Relaxed surfaces of Hf2Al3C4 (P63/mmc)

Miller indices refer to the conventional cell with roughly a = 3.3 Å, c = 22.0 Å. A slab's termination, or an adsorbate's site, needn't be the most stable one. Unless it was free, the lattice is the bulk crystal's, which may come from another functional.

A (0001) slab (6 Al, 8 C and 4 Hf atoms), relaxed in r2SCAN with the first 9 atoms held:
18
Lattice="3.3243 0 0 -1.6621 2.8789 0 0 0 35.044" pbc="T T F"
Al 0 0 6.287
C 0 1.919 6.879
Hf 1.662 0.96 8.509
C 0 0 9.753
Hf 0 1.919 11.028
C 1.662 0.96 12.56
Al 0 0 13.255
C 0 0 15.266
Al 1.662 0.96 15.266
Al 0 0 17.276
C 1.662 0.96 17.982
Hf 0 1.919 19.513
C 0 0 20.767
Hf 1.662 0.96 22.125
C 0 1.919 23.491
Al 0 0 24.409
C 0 0 26.362
Al 0 1.919 26.571

A (0001) slab with O added as an adsorbate (24 Al, 32 C, 16 Hf and 1 O atoms), relaxed in r2SCAN with the first 36 atoms held:
73
Lattice="6.6486 0 0 -3.3243 5.7579 0 0 0 35.044" pbc="T T F"
Al 0 1.919 6.031
Al 3.324 1.919 6.031
Al -1.662 4.798 6.031
Al 1.662 4.798 6.031
C 0 0 6.239
C 3.324 0 6.239
C -1.662 2.879 6.239
C 1.662 2.879 6.239
Al 0 0 8.199
Al 3.324 0 8.199
Al -1.662 2.879 8.199
Al 1.662 2.879 8.199
C 0 1.919 9.101
C 3.324 1.919 9.101
C -1.662 4.798 9.101
C 1.662 4.798 9.101
Hf 1.662 0.96 10.489
Hf 4.986 0.96 10.489
Hf 0 3.839 10.489
Hf 3.324 3.839 10.489
C 0 0 11.764
C 3.324 0 11.764
C -1.662 2.879 11.764
C 1.662 2.879 11.764
Hf 0 1.919 13.039
Hf 3.324 1.919 13.039
Hf -1.662 4.798 13.039
Hf 1.662 4.798 13.039
C 1.662 0.96 14.571
C 4.986 0.96 14.571
C 0 3.839 14.571
C 3.324 3.839 14.571
Al 0 0 15.266
Al 3.324 0 15.266
Al -1.662 2.879 15.266
Al 1.662 2.879 15.266
C 0 0 17.276
C 3.324 0 17.276
Al 1.662 0.96 17.293
Al 4.986 0.96 17.29
C -1.662 2.879 17.276
C 1.662 2.879 17.273
Al 0 3.839 17.293
Al 3.324 3.839 17.293
Al -1.662 2.881 19.291
Al 1.662 2.879 19.283
Al -3.323 5.757 19.291
Al -0.002 5.757 19.291
C 1.662 0.963 19.974
C 4.986 0.96 19.979
C 0.002 3.837 19.974
C 3.321 3.837 19.974
Hf 0.004 1.921 21.505
Hf 3.32 1.921 21.505
Hf -1.662 4.798 21.533
Hf 1.662 4.794 21.505
C -1.663 2.884 22.79
C 1.662 2.879 22.792
C -3.32 5.755 22.79
C -0.005 5.755 22.79
Hf 4.986 0.959 24.013
Hf 1.662 0.966 24.078
Hf 0.006 3.835 24.078
Hf 3.318 3.835 24.078
C 0.041 1.943 25.489
C 3.282 1.943 25.489
C 1.662 4.749 25.489
C -1.663 4.798 25.983
Al 1.661 2.879 26.194
Al 3.531 0.119 26.407
Al 6.441 0.119 26.407
Al 4.986 2.64 26.407
O 4.986 0.959 27.388
